Relaxed structures from a DFT study of the etch step *Zn + *OH + HBr(g) → *Zn-Br + H2O(g) (HBr turning OH into H2O, with its Br going to Zn) on amorphous InGaZnO4 with 6.9 OH per nm²

They can include metastable forms and reference structures, such as a clean host or a free molecule. Learned potentials proposed many of the starting structures, and made any amorphous part.

A slab (BrGa12H13In12O54Zn12), relaxed in r2SCAN+rVV10 with the first 49 atoms held:
104
Lattice="10.829 0 0 0.3179 10.7511 0 0 0 27.5" pbc="T T F"
H 6.159 1.301 6.038
H 9.985 6.903 6
O 6.706 1.677 6.732
H 1.831 8.44 6.737
O 10.09 6.826 6.95
O 8.868 9.608 7.05
H 6.772 5.285 7.134
O 2.513 8.651 7.381
H 3.297 10.146 7.561
Zn 3.717 7.121 7.902
Zn 6.086 3.032 8.03
O 6.423 4.947 7.963
O 2.601 5.678 8.016
In 7.698 0.346 8.124
Zn 0.766 6.134 8.088
Ga 9.493 8.29 8.071
O 3.888 10.652 8.162
O 5.386 7.717 8.442
O 4.489 2.702 9.114
O 0.259 7.92 9.051
O 1.716 3.176 9.243
Zn 1.709 9.127 9.236
Ga 4.83 9.322 9.173
O 7.258 2.042 9.269
In 2.622 1.39 9.402
H 9.552 5.044 9.396
O 10.501 5.272 9.447
O 6.345 10.305 9.376
O 8.415 7.617 9.45
In 3.377 4.463 9.578
In 6.727 6.307 9.645
O 9.246 10.389 9.787
O 0.994 0.127 9.881
O 3.435 8.629 10.243
In 5.629 1.426 10.6
O 8.09 4.944 10.619
O 4.987 5.459 10.582
Ga 10.218 0.599 10.681
O 9.913 2.411 10.734
Zn 8.079 2.971 10.749
In 10.23 7.105 10.838
In 7.68 9.351 10.783
In 0.573 3.853 10.89
O 3.678 0.929 11.12
O 2.184 5.177 11.183
Zn 4.381 7.154 11.381
O 6.287 7.765 11.385
O 6.467 2.804 11.964
Zn 2.419 8.977 11.968
O 0.564 8.501 11.894
O 6.59 0.081 11.963
O 1.534 2.359 12.122
O 10.407 5.545 12.216
Zn 5.685 4.578 12.279
Ga 8.682 4.989 12.431
O 8.77 8.321 12.444
O 9.965 0.341 12.523
Ga 2.882 1.187 12.86
O 3.289 7.32 12.899
Ga 7.116 7.553 13.089
Ga 10.274 9.34 13.085
O 8.92 3.31 13.177
O 7.189 5.723 13.217
In 2.298 5.443 13.274
O 3.035 10.11 13.326
In 10.749 2.17 13.45
In 6.501 1.22 13.613
O 4.263 4.627 13.64
O 4.425 1.662 13.885
O 5.991 8.515 14.147
Zn 4.089 8.609 14.156
O 1.619 1.329 14.46
O 0.975 4.067 14.529
Ga 4.746 3.263 14.736
O 1.31 6.602 14.842
O 10.775 9.632 14.855
O 6.596 2.925 14.998
Ga 8.391 3.336 14.97
O 7.706 10.727 15.055
Zn 1.905 10.298 15.216
H 1.862 7.263 15.311
O 9.704 2.078 15.407
O 8.32 7.885 15.472
O 9.11 4.898 15.559
Ga 6.95 9.144 15.615
Zn 9.161 0.299 15.729
Ga 0.201 5.336 15.75
O 2.927 8.699 15.752
In 1.585 2.585 16.078
Zn 10.243 8.367 16.176
O 3.662 3.26 16.266
Ga 8.461 6.357 16.5
H 3.483 8.835 16.533
H 3.693 4.077 16.777
O 10.279 6.649 16.941
O 1.541 0.718 17.008
O 5.829 9.086 17.025
O 0.99 4.282 17.179
H 6.012 8.276 17.52
O 7.016 6.19 17.551
H 0.915 0.513 17.711
H 0.557 4.331 18.035
Br 9.702 10.07 17.952
H 7.104 5.537 18.249

A slab (BrGa12H13In12O54Zn12), relaxed in r2SCAN+rVV10 with the first 49 atoms held:
104
Lattice="10.829 0 0 0.3179 10.7511 0 0 0 27.5" pbc="T T F"
H 6.16 1.3 6.04
H 9.98 6.9 6
O 6.71 1.68 6.73
H 1.83 8.44 6.74
O 10.09 6.83 6.95
O 8.87 9.61 7.05
H 6.77 5.29 7.13
O 2.51 8.65 7.38
H 3.3 10.15 7.56
Zn 3.72 7.12 7.9
Zn 6.09 3.03 8.03
O 6.42 4.95 7.96
O 2.6 5.68 8.02
In 7.7 0.35 8.12
Zn 0.77 6.13 8.09
Ga 9.49 8.29 8.07
O 3.89 10.65 8.16
O 5.39 7.72 8.44
O 0.26 7.92 9.05
O 4.49 2.7 9.11
O 1.72 3.18 9.24
Zn 1.71 9.13 9.24
Ga 4.83 9.32 9.17
O 7.26 2.04 9.27
In 2.62 1.39 9.4
H 9.55 5.04 9.4
O 10.5 5.27 9.45
O 8.42 7.62 9.45
O 6.35 10.31 9.38
In 3.38 4.46 9.58
In 6.73 6.31 9.65
O 9.25 10.39 9.79
O 0.99 0.13 9.88
O 3.44 8.63 10.24
In 5.63 1.43 10.6
O 8.09 4.94 10.62
O 4.99 5.46 10.58
Ga 10.22 0.6 10.68
O 9.91 2.41 10.73
Zn 8.08 2.97 10.75
In 10.23 7.1 10.84
In 7.68 9.35 10.78
In 0.57 3.85 10.89
O 3.68 0.93 11.12
O 2.18 5.18 11.18
Zn 4.38 7.15 11.38
O 6.29 7.77 11.38
O 6.47 2.8 11.96
Zn 2.42 8.98 11.97
O 0.581 8.495 11.882
O 6.575 0.074 11.959
O 1.54 2.354 12.109
O 10.399 5.524 12.21
Zn 5.682 4.581 12.287
Ga 8.676 4.972 12.437
O 8.797 8.323 12.395
O 9.993 0.338 12.523
Ga 2.898 1.203 12.864
O 3.309 7.327 12.917
Ga 7.173 7.559 13.115
Ga 10.291 9.332 13.08
O 8.897 3.273 13.166
O 7.177 5.721 13.2
In 2.296 5.428 13.26
In 10.755 2.177 13.436
O 3.013 10.106 13.368
In 6.538 1.261 13.578
O 4.247 4.6 13.64
O 4.449 1.647 13.877
Zn 4.151 8.65 14.08
O 6.032 8.568 14.16
O 1.662 1.382 14.464
O 0.963 4.077 14.502
O 1.184 6.632 14.7
Ga 4.726 3.244 14.755
O 10.833 9.625 14.828
O 7.503 0.05 14.975
O 6.586 2.934 15.005
Ga 8.381 3.329 14.969
H 1.745 7.233 15.217
O 8.379 7.854 15.192
Zn 1.842 10.352 15.178
O 9.747 2.131 15.43
O 9.093 4.923 15.451
Ga 7.129 9.196 15.514
Ga 10.972 5.367 15.684
Zn 9.252 0.347 15.779
In 1.492 2.632 16.087
Zn 10.233 8.414 16.202
O 3.618 3.205 16.268
Ga 8.406 6.384 16.352
Br 3.206 8.642 16.374
H 3.744 3.947 16.871
O 10.21 6.674 16.883
O 1.261 0.765 16.98
O 0.95 4.369 17.143
O 6.96 6.077 17.34
O 6.702 9.064 17.271
O 9.717 9.954 17.329
H 5.897 9.526 17.522
H 6.583 6.941 17.567
H 0.631 0.556 17.679
H 8.886 9.816 17.801
H 0.496 4.459 17.986

A slab (BrGa12H13In12O54Zn12), relaxed in r2SCAN+rVV10 with the first 49 atoms held:
104
Lattice="10.829 0 0 0.3179 10.7511 0 0 0 27.5" pbc="T T F"
H 6.159 1.301 6.038
H 9.985 6.903 6
O 6.706 1.677 6.732
H 1.831 8.44 6.737
O 10.09 6.826 6.95
O 8.868 9.608 7.05
H 6.772 5.285 7.134
O 2.513 8.651 7.381
H 3.297 10.146 7.561
Zn 3.717 7.121 7.902
Zn 6.086 3.032 8.03
O 6.423 4.947 7.963
O 2.601 5.678 8.016
In 7.698 0.346 8.124
Zn 0.766 6.134 8.088
Ga 9.493 8.29 8.071
O 3.888 10.652 8.162
O 5.386 7.717 8.442
O 4.489 2.702 9.114
O 0.259 7.92 9.051
O 1.716 3.176 9.243
Zn 1.709 9.127 9.236
Ga 4.83 9.322 9.173
O 7.258 2.042 9.269
In 2.622 1.39 9.402
H 9.552 5.044 9.396
O 10.501 5.272 9.447
O 6.345 10.305 9.376
O 8.415 7.617 9.45
In 3.377 4.463 9.578
In 6.727 6.307 9.645
O 9.246 10.389 9.787
O 0.994 0.127 9.881
O 3.435 8.629 10.243
In 5.629 1.426 10.6
O 8.09 4.944 10.619
O 4.987 5.459 10.582
Ga 10.218 0.599 10.681
O 9.913 2.411 10.734
Zn 8.079 2.971 10.749
In 10.23 7.105 10.838
In 7.68 9.351 10.783
In 0.573 3.853 10.89
O 3.678 0.929 11.12
O 2.184 5.177 11.183
Zn 4.381 7.154 11.381
O 6.287 7.765 11.385
O 6.467 2.804 11.964
Zn 2.419 8.977 11.968
O 0.566 8.501 11.893
O 6.581 0.076 11.966
O 1.537 2.358 12.119
O 10.403 5.54 12.215
Zn 5.68 4.58 12.282
Ga 8.681 4.98 12.435
O 8.772 8.324 12.43
O 9.967 0.344 12.524
Ga 2.888 1.192 12.861
O 3.289 7.32 12.9
Ga 7.127 7.547 13.095
Ga 10.272 9.342 13.079
O 8.913 3.295 13.176
O 7.184 5.716 13.21
In 2.295 5.441 13.276
O 3.035 10.111 13.329
In 10.755 2.178 13.448
In 6.51 1.241 13.598
O 4.259 4.622 13.645
O 4.431 1.665 13.882
O 5.986 8.495 14.167
Zn 4.088 8.61 14.15
O 1.625 1.338 14.463
O 0.98 4.069 14.525
Ga 4.746 3.263 14.746
O 1.284 6.612 14.826
O 10.787 9.641 14.847
O 7.419 0.001 15.033
O 6.597 2.923 14.998
Ga 8.391 3.333 14.977
Zn 1.909 10.303 15.204
H 1.848 7.264 15.295
O 9.725 2.093 15.417
O 8.358 7.88 15.354
O 9.108 4.907 15.515
Ga 7.012 9.151 15.56
Zn 9.196 0.309 15.717
Ga 0.183 5.336 15.741
O 2.909 8.686 15.74
In 1.571 2.589 16.085
Zn 10.257 8.341 16.126
O 3.662 3.223 16.272
Ga 8.422 6.358 16.442
H 3.415 8.779 16.557
H 3.776 3.967 16.874
O 10.243 6.649 16.921
O 1.543 0.711 17.011
O 5.966 8.969 17.031
O 0.957 4.281 17.178
O 6.965 6.066 17.421
H 6.489 6.905 17.516
H 0.918 0.506 17.715
H 6.202 9.573 17.741
Br 9.636 10.044 17.926
H 0.489 4.315 18.017
